Relaxed structures: amorphous Si61B26Ba13 oxide

A learned potential made each cell by melting and quenching, and DFT then relaxed it at 0 K.

A cell of the glass, with its volume free (B10Ba5O64Si22), relaxed in r2SCAN+rVV10:
101
Lattice="11.3762 0 0 0 11.3762 0 0 0 11.3762" pbc="T T T"
Ba 1.453 8.749 0.053
O 1.991 2.505 0.216
O 2.639 11.32 0.442
O 5.388 10.732 0.569
O 9.546 2.615 0.712
O 3.894 4.269 0.693
Ba 5.954 8.22 0.695
O 6.289 4.315 0.834
O 0.16 0.803 1.033
Si 9.933 1.089 1.038
O 0.179 6.298 0.978
Si 1.734 1.152 1.101
O 10.09 9.285 1.12
B 5.065 4.28 1.416
O 3.222 8.172 1.764
O 8.014 8.045 2.315
O 9.323 0.764 2.497
Si 9.451 8.598 2.482
O 2.203 1.241 2.641
Si 0.201 6.319 2.567
O 4.958 4.208 2.764
O 10.664 7.601 3.008
O 10.867 4.985 3.147
O 1.649 6.598 3.238
Si 2.949 7.66 3.235
B 3.212 0.784 3.471
O 4.407 1.496 3.465
B 6.005 4.042 3.627
O 7.025 4.941 3.686
O 9.674 9.767 3.677
Si 9.184 11.29 3.833
O 4.311 6.95 3.864
O 3.04 11.094 4.258
O 7.591 11.262 4.289
O 2.531 8.746 4.382
B 4.782 2.226 4.544
O 5.923 3.007 4.511
Si 10.283 4.801 4.645
O 9.774 3.279 4.844
Si 7.491 5.864 4.926
O 9.101 5.896 4.944
O 6.763 7.319 4.879
O 9.98 0.629 5.034
Si 5.155 7.48 5.142
Si 3.36 9.959 5.431
B 7.155 0.158 5.481
Ba 0.155 8.288 5.48
O 0.111 5.22 5.622
O 4.729 8.978 5.553
O 4.027 2.234 5.681
Si 10.283 2.037 5.759
O 0.497 2.172 6.017
O 6.937 5.144 6.303
O 4.898 6.415 6.393
O 2.08 9.752 6.482
O 6.752 0.479 6.586
O 4.084 11.099 6.554
B 5.669 5.319 6.755
Si 3.919 1.246 6.967
Si 0.714 5.473 7.128
O 1.596 6.781 7.129
O 9.522 2.12 7.195
Si 1.192 2.511 7.458
O 1.504 4.101 7.543
O 2.471 1.575 7.646
O 5.057 4.457 7.617
O 0.142 10.079 7.631
B 1.513 9.989 7.693
O 10.108 7.982 8.012
O 8.922 10.442 7.997
O 5.009 1.824 8.064
O 10.737 5.675 8.051
B 10.107 2.258 8.43
Si 10.159 9.604 8.437
O 0.087 2.149 8.604
Si 5.044 3.287 8.737
B 10.417 6.845 8.72
Ba 3.625 6.464 8.89
O 2.158 9.996 8.881
Ba 7.062 0.128 9.279
B 3.453 9.924 9.444
O 9.304 2.539 9.495
O 3.653 3.552 9.583
O 6.328 3.404 9.704
O 4.092 11.142 9.657
O 3.84 8.781 9.992
O 10.544 9.671 10.032
O 10.483 6.849 10.086
O 6.028 6.044 10.209
O 1.62 6.121 10.262
O 10.97 4.293 10.696
Si 6.734 4.713 10.673
O 7.922 9.331 10.706
Si 9.543 3.551 10.764
O 8.363 4.639 10.755
Si 0.178 5.795 10.795
Si 3.455 3.038 11.128
Si 9.334 9.847 11.144
Si 4.227 0.146 11.277
O 9.225 0.12 11.335
O 4.462 1.773 11.309

A cell of the glass, with its volume free (B10Ba5O66Si23), relaxed in r2SCAN+rVV10:
104
Lattice="11.3518 0 0 0 11.3518 0 0 0 11.3518" pbc="T T T"
O 5.231 3.341 0.001
O 4.933 8.045 0.237
Si 1.571 9.397 0.196
O 4.809 11.027 0.447
Si 3.414 0.535 0.539
O 2.116 6.063 0.548
Ba 6.806 6.176 0.477
O 2.145 10.897 0.455
Si 6.434 2.491 0.752
O 7.272 10.191 0.771
O 7.693 3.448 1.058
Si 8.433 9.065 1.122
O 1.518 8.457 1.49
O 9.71 9.936 1.621
O 10.051 1.309 1.776
O 3.34 1.483 1.83
Si 1.855 6.929 1.893
O 7.717 8.005 2.043
O 5.866 1.959 2.167
O 11.158 3.806 2.352
B 7.902 3.913 2.418
Si 9.898 11.215 2.552
O 0.607 6.282 2.696
Si 10.223 2.564 2.804
O 7.272 5.002 2.79
Ba 5.372 9.352 2.821
Si 4.413 2.157 2.875
O 3.152 6.903 2.888
O 8.785 3.182 3.2
O 4.149 3.701 3.186
O 11.33 11.014 3.33
Si 0.509 4.828 3.426
O 3.111 10.02 3.58
O 8.659 11.333 3.565
O 1.943 4.306 3.84
B 0.452 0.724 4.038
O 11.056 1.911 4.089
O 4.41 1.313 4.224
B 3.114 6.587 4.247
B 3.317 4.208 4.257
O 10.893 4.948 4.732
O 3.836 5.523 4.699
O 1.596 0.648 4.751
Si 2.632 10.679 4.903
Ba 6.474 5.87 5.039
O 2.371 7.306 5.109
O 9.247 9.334 5.132
O 6.884 10.357 5.088
Si 8.474 10.802 5.123
B 9.88 8.174 5.223
O 5.698 8.305 5.237
O 9.224 6.95 5.281
O 11.247 8.047 5.299
O 3.418 3.286 5.458
Si 4.018 1.549 5.822
B 6.308 9.325 5.837
Si 10.034 5.657 5.891
Si 1.346 8.186 5.948
O 1.789 9.726 5.963
O 3.73 11.238 6.002
O 9.045 0.465 6.168
O 8.924 4.584 6.404
B 2.446 3.168 6.549
O 5.438 1.844 6.552
Ba 10.785 2.267 6.836
O 1.462 3.919 6.885
O 2.805 1.881 7.019
O 6.474 9.472 7.215
O 10.847 5.97 7.258
O 6.561 4.086 7.395
O 7.572 6.427 7.365
O 1.349 7.777 7.531
Si 5.943 2.646 7.828
Si 8.023 4.718 7.847
O 11.335 0.12 8.384
Si 0.329 6.805 8.355
Ba 2.397 10.87 8.359
O 8.811 3.394 8.547
O 7.08 1.77 8.568
B 7.492 6.733 8.677
Si 6.153 9.146 8.722
B 8.396 2.092 8.759
O 4.706 2.958 8.823
B 10.099 0.032 8.879
O 4.586 8.752 8.948
O 9.355 1.2 9.08
O 10.594 7.723 9.131
O 7.025 7.863 9.278
O 9.505 10.197 9.315
O 7.893 5.586 9.372
O 1.124 5.896 9.43
O 6.376 10.448 9.66
O 3.699 6.451 9.848
Si 10.169 8.952 10.09
Si 4.038 2.985 10.273
Si 4.017 7.998 10.302
O 2.835 4.044 10.368
Si 2.412 5.607 10.371
O 2.558 8.759 10.422
O 3.418 1.486 10.55
O 0.145 9.522 10.836
O 9.061 8.359 11.128
Si 6.336 11.043 11.146
O 6.819 1.235 11.174

A cell of the glass, with its volume free (B10Ba4O65Si23), relaxed in r2SCAN+rVV10:
102
Lattice="11.2259 0 0 0 11.2259 0 0 0 11.2259" pbc="T T T"
O 5.611 8.103 0.017
O 5.617 5.251 0.299
O 8.312 0.341 0.411
B 2.026 8.401 0.441
O 10.412 1.998 0.562
Si 4.226 4.506 0.577
O 7.927 9.046 0.585
O 9.898 4.335 0.856
O 7.545 6.385 0.916
B 6.794 5.206 1.043
O 4.672 0.749 1.062
O 4.48 3.101 1.301
Si 9.28 1.232 1.378
O 3.252 5.432 1.49
B 5.119 1.946 1.606
O 7.143 4.136 1.758
O 2.153 8.262 1.792
O 0.612 5.56 2.154
O 10.033 0.074 2.262
O 1.94 3.311 2.276
Si 10.466 4.651 2.313
O 6.185 1.891 2.409
O 8.466 2.186 2.356
Si 2.077 4.936 2.451
B 7.24 2.936 2.593
B 0.886 2.648 2.824
O 1.016 1.359 3.165
O 10.973 3.346 3.188
O 9.375 5.394 3.218
O 0.908 10.1 3.243
Si 1.739 8.736 3.281
Ba 7.215 10.548 3.299
Si 11.195 0.149 3.399
O 5.778 8.531 3.73
O 7.173 3.324 3.993
O 2.502 5.139 4.028
O 0.71 7.669 3.953
O 4.889 4.861 4.146
O 3.077 8.9 4.168
B 3.638 4.679 4.648
Si 8.886 5.728 4.707
Si 4.622 8.961 4.686
O 10.379 0.318 4.775
Si 6.347 4.417 4.783
O 7.268 5.767 4.91
O 9.461 7.217 5.017
O 5.003 10.543 5.135
Si 10.985 7.764 5.259
O 8.333 10.045 5.658
O 3.421 3.97 5.825
O 9.474 4.612 5.761
O 10.877 9.251 5.824
Si 9.825 10.511 5.924
O 4.383 1.576 6.242
O 4.598 8.188 6.18
Ba 0.724 3.551 6.292
O 5.978 3.798 6.26
O 0.416 6.825 6.383
Si 4.788 0.051 6.569
Si 4.568 3.119 6.667
O 1.184 1.14 6.794
B 9.03 4.666 7.12
Ba 7.373 8.062 7.246
O 3.702 10.345 7.363
O 10.093 11.148 7.393
O 6.153 0.095 7.466
Si 3.762 8.714 7.49
O 8.534 5.763 7.641
O 2.351 8 7.658
O 9.352 3.502 7.822
Si 0.303 0.526 7.937
Si 1.006 7.103 7.89
O 4.313 3.247 8.234
O 7.951 1.758 8.566
O 0.976 5.693 8.567
Si 6.909 0.568 8.834
O 1.756 3.046 8.774
O 11.216 8.122 8.754
O 4.701 8.319 8.773
B 8.796 2.79 8.909
O 0.928 10.59 8.939
O 11.045 1.714 9.001
B 0.566 2.769 9.431
Si 3.229 3.021 9.413
O 7.575 10.419 9.42
O 7.779 7.506 9.731
Si 0.175 9.418 9.741
O 5.822 1.06 9.922
Ba 9.886 5.938 9.914
O 3.335 1.561 10.116
O 8.983 3.203 10.193
O 9.952 9.876 10.272
O 0.134 3.611 10.384
O 3.449 4.238 10.424
Si 4.404 8.644 10.355
O 4.174 10.245 10.45
Si 4.48 0.574 10.691
O 3.022 7.964 10.829
Si 8.47 10.196 10.777
B 10.157 3.234 11.122
O 0.905 8.956 11.123
Si 7.185 7.685 11.187

A cell of the glass, with its volume free (B8Ba5O61Si22), relaxed in r2SCAN+rVV10:
96
Lattice="11.4012 0 0 0 11.4012 0 0 0 11.4012" pbc="T T T"
Si 5.947 9.831 0.015
O 9.527 0.765 0.127
Si 1.305 5.891 0.07
Si 6.355 1.351 0.431
Si 9.035 2.256 0.447
O 0.043 10.424 0.442
O 6.671 11.158 0.555
O 9.157 5.872 0.657
O 5.059 1.904 1.09
O 6.166 8.612 1.12
O 2.458 8.84 1.108
O 7.611 2.09 1.244
Si 5.762 7.021 1.176
Si 10.157 11.075 1.18
O 10.05 3.003 1.457
O 1.863 5.987 1.613
O 7.056 6.207 1.733
Ba 2.646 2.097 1.766
B 8.508 6.421 1.756
O 9.251 9.938 1.764
O 3.944 4.372 1.877
O 4.491 6.939 2.193
O 10.739 0.632 2.431
Si 3.334 5.739 2.369
Ba 0.146 8.326 2.461
Si 10.372 2.153 2.808
Ba 6.151 3.652 2.768
O 9.088 7.026 2.756
Ba 3.856 9.596 3.216
O 0.297 2.795 3.483
O 4.272 1.109 3.749
O 9.015 2.271 3.684
Ba 8.031 9.171 3.773
O 3.128 5.733 3.968
O 2.139 7.885 4.224
O 6.776 1.151 4.558
B 0.576 3.269 4.738
B 2.434 6.699 4.723
O 10.45 9.377 4.669
Si 8.319 1.501 4.936
Si 5.185 1.441 4.984
O 1.849 3.626 5.014
O 5.722 9.284 5.077
O 9.148 0.154 5.212
O 2.676 10.658 5.34
O 5.23 3.063 5.357
O 0.414 0.155 5.609
Si 10.452 10.612 5.639
O 10.973 3.394 5.655
O 2.094 6.171 5.98
O 8.298 2.588 6.106
B 1.651 11.29 6.072
B 4.896 3.982 6.333
Si 2.187 4.586 6.321
O 4.798 0.676 6.372
Si 5.712 9.025 6.645
O 5.869 4.841 6.75
Si 3.65 10.985 6.689
O 3.626 4.085 6.833
B 11.156 3.845 6.966
O 5.787 7.44 6.995
O 10.243 10.275 7.213
O 2.239 0.219 7.303
O 4.348 9.686 7.322
O 0.976 4.287 7.385
O 7.013 9.667 7.424
Si 8.882 2.692 7.6
O 10.053 3.81 7.758
Si 5.905 6.069 7.82
O 9.532 1.287 8.013
O 7.552 2.995 8.466
Si 9.984 11.22 8.51
O 7.32 5.949 8.627
O 4.608 5.969 8.786
O 8.489 7.999 8.918
Si 7.682 9.399 8.88
B 8.434 6.646 9.033
O 8.709 10.567 9.279
O 11.289 11.351 9.391
O 9.541 6.008 9.557
B 7.571 2.642 9.772
O 6.509 9.322 10.001
Si 3.991 6.561 10.146
O 3.578 8.105 10.106
O 2.037 10.173 10.178
O 6.6 1.84 10.28
O 8.678 3.07 10.505
O 2.621 5.758 10.541
Si 0.902 11.241 10.659
Si 10.334 5.91 10.957
O 0.135 4.757 11.122
Si 3.017 9.295 11.093
O 5.246 6.395 11.189
O 1.454 1.184 11.251
O 0.127 7.079 11.269
O 4.381 10.19 11.399

A cell of the glass, with its volume free (B10Ba5O64Si22), relaxed in r2SCAN+rVV10:
101
Lattice="11.1349 0 0 0 11.1349 0 0 0 11.1349" pbc="T T T"
O 1.48 9.377 0.037
O 3.063 4.591 0.168
O 6.835 6.145 0.302
O 7.522 1.542 0.376
O 9.169 10.194 0.434
O 5.747 10.633 0.628
Si 6.001 1.097 0.74
B 5.58 6.806 0.855
Si 1.939 3.759 0.985
Ba 9.584 5.586 1.171
O 6.006 8.104 1.344
O 3.647 9.174 1.498
Si 2.113 9.559 1.511
Si 5.226 9.445 1.634
O 2.768 2.504 1.687
O 1.105 4.689 1.968
O 5.022 6.052 1.983
Si 9.26 10.494 2.009
O 1.919 11.058 2.129
O 10.17 0.679 2.291
O 5.884 1.426 2.326
O 1.327 8.466 2.449
Si 2.297 1.387 2.727
O 7.87 10.79 2.732
O 9.915 9.191 2.761
O 5.444 10.08 3.148
Si 6.452 0.213 3.259
O 0.978 2.03 3.428
Si 0.014 8.399 3.384
Si 5.39 6.368 3.526
O 10.894 6.796 3.623
Si 10.672 1.375 3.659
O 8.4 4.48 3.694
O 6.982 6.452 3.763
O 3.371 1.189 3.949
Ba 2.345 5.783 3.902
O 9.668 2.524 4.194
B 9.513 3.879 4.155
O 4.939 4.909 4.267
O 4.459 7.436 4.277
B 10.109 6.057 4.505
B 7.811 5.645 4.555
O 6.623 0.787 4.731
O 10.522 4.711 4.696
O 10.838 0.253 4.807
O 0.457 8.873 4.858
O 8.954 6.483 4.972
B 3.323 0.421 5.068
O 2.302 10.652 5.318
Si 0.712 10.33 5.486
Si 5.607 4.507 5.687
O 7.174 4.963 5.723
O 5.395 2.92 5.832
O 4.35 0.465 5.981
Si 5.753 1.368 5.953
O 2.389 6.434 6.572
Ba 4.29 8.58 6.693
O 2.615 3.788 6.945
O 4.793 5.274 6.886
O 0.262 10.205 7.019
O 6.675 1.196 7.237
O 1.186 1.465 7.268
Si 3.208 5.295 7.321
Ba 9.449 3.814 7.5
O 9.459 6.276 7.729
O 6.698 9.916 7.705
O 7.39 7.495 7.832
Si 0.186 0.358 7.994
Si 2.031 2.68 7.982
O 9.801 0.926 8.07
B 8.201 6.41 8.129
B 6.544 0.165 8.242
Si 7.646 8.926 8.56
O 0.803 3.472 8.704
O 2.436 9.142 8.66
O 5.223 0.242 8.825
O 3.268 2.144 8.859
O 7.632 5.361 8.898
O 3.137 5.6 8.932
Ba 0.416 7.278 8.856
O 9.28 9.22 8.896
B 8.789 1.069 9.016
O 7.675 0.361 9.164
O 0.727 11.089 9.436
Si 4.182 1.074 9.698
O 8.947 2.248 9.755
Si 2.033 10.14 9.819
O 5.34 4.525 9.907
B 0.419 3.847 10.009
O 10.738 4.886 10.111
O 7.359 8.753 10.174
Si 6.825 5.036 10.283
Si 4.017 5.408 10.313
O 3.153 0.032 10.376
Si 8.961 8.924 10.557
B 8.029 2.53 10.757
O 4.969 1.855 10.894
O 4.558 6.806 10.902
O 0.952 3.065 11.011
O 7.715 3.834 10.973
O 9.839 7.681 10.994

A cell of the glass, with its volume free (B10Ba5O66Si23), relaxed in r2SCAN+rVV10:
104
Lattice="11.5268 0 0 0 11.5268 0 0 0 11.5268" pbc="T T T"
O 9.526 5.751 0.237
B 9.468 7.104 0.208
O 0.505 0.706 0.422
Si 7.468 8.667 0.455
Si 5.786 2.782 0.577
O 1.95 9.135 0.594
O 10.963 3.602 0.727
Ba 2.192 3.227 0.981
O 0.858 6.97 1.013
B 8.242 2.152 1.098
O 8.674 7.735 1.138
O 6.901 1.848 1.25
O 5.337 6.357 1.505
O 5.013 3.732 1.635
B 1.187 8.293 1.599
O 6.632 9.226 1.651
O 11.469 8.966 1.916
Ba 4.289 10.105 2.015
Si 0.386 0.765 2.076
O 8.899 2.748 2.116
Si 10.385 3.411 2.296
O 3.009 5.161 2.428
Si 4.582 5.155 2.354
O 10.859 11.17 2.542
O 1.918 0.606 2.586
O 11.465 2.209 2.644
O 4.242 0.921 2.841
O 2.049 8.201 2.83
B 11.407 9.939 2.848
O 10.571 4.763 3.046
B 3.049 1.233 3.27
Ba 7.306 7.457 3.577
O 5.364 5.339 3.774
O 0.463 9.836 4.094
O 2.733 2.233 4.191
O 5.316 8.695 4.154
Si 1.811 8.948 4.261
O 7.472 4.024 4.358
Ba 1.043 5.283 4.454
O 3.091 9.9 4.641
O 9.552 2.934 4.853
Si 5.993 4.407 4.952
O 5.086 3.129 5.247
B 8.311 3.336 5.194
Si 4.528 9.425 5.314
Si 3.485 2.838 5.536
O 1.605 7.886 5.454
B 10.464 2.609 5.915
O 5.4 10.708 5.877
O 2.804 4.183 6.013
O 0.065 3.244 6.07
O 6.287 5.502 6.127
O 7.944 9.56 6.141
O 7.816 3.1 6.477
O 4.243 8.517 6.609
O 3.453 1.674 6.673
Si 6.779 10.655 6.702
O 9.932 1.642 6.811
O 7.407 0.58 6.875
Si 1.311 7.64 7.074
O 0.241 6.5 7.161
Si 8.387 1.795 7.272
B 4.005 7.45 7.406
O 2.82 11.049 7.429
O 7.645 7.284 7.494
B 3.445 0.731 7.629
Si 6.465 6.174 7.58
O 2.743 7.021 7.652
Si 7.956 8.854 7.66
O 1.099 9.102 7.81
O 5.049 6.805 8.011
Ba 1.259 4.29 8.103
O 6.695 9.817 8.136
O 9.262 9.129 8.571
Si 2.009 10.222 8.559
O 6.864 5.138 8.758
O 4.013 0.947 8.871
O 8.33 2.02 8.873
O 4.878 3.435 9.059
O 1.237 11.32 9.467
O 2.988 9.451 9.611
O 10.772 1.403 9.755
Si 3.937 2.292 9.771
Si 5.835 4.489 9.813
O 9.937 3.86 9.908
Si 9.447 2.289 10.005
O 2.473 2.85 10.021
Si 9.563 9.284 10.164
O 1.871 7.173 10.369
Si 0.04 0.188 10.466
O 4.899 5.621 10.537
O 10.645 10.394 10.53
O 0.436 5.414 10.735
O 10.047 7.812 10.707
Si 2.71 8.476 10.856
O 8.185 9.67 10.932
O 6.601 3.732 11.031
O 6.676 7.544 11.06
Si 10.565 4.693 11.153
O 4.63 1.984 11.262
B 1.029 6.567 11.264
O 8.852 1.866 11.434
O 4.166 8.037 11.409
Si 5.273 6.872 11.487
